Relaxed crystal structures

Pt5Ge (C2/m), relaxed in LDA:
{"group": "C2/m", "cell": {"a": 5.522, "b": 7.545, "c": 8.561, "beta": 96.17}, "sites": [["Pt", "4g", 0, 0.1885, 0], ["Pt", "4i", 0.2559, 0, 0.5084], ["Pt", "4i", 0.3423, 0, 0.8539], ["Pt", "8j", 0.0298, 0.2408, 0.674], ["Ge", "4i", 0.2284, 0, 0.204]]}
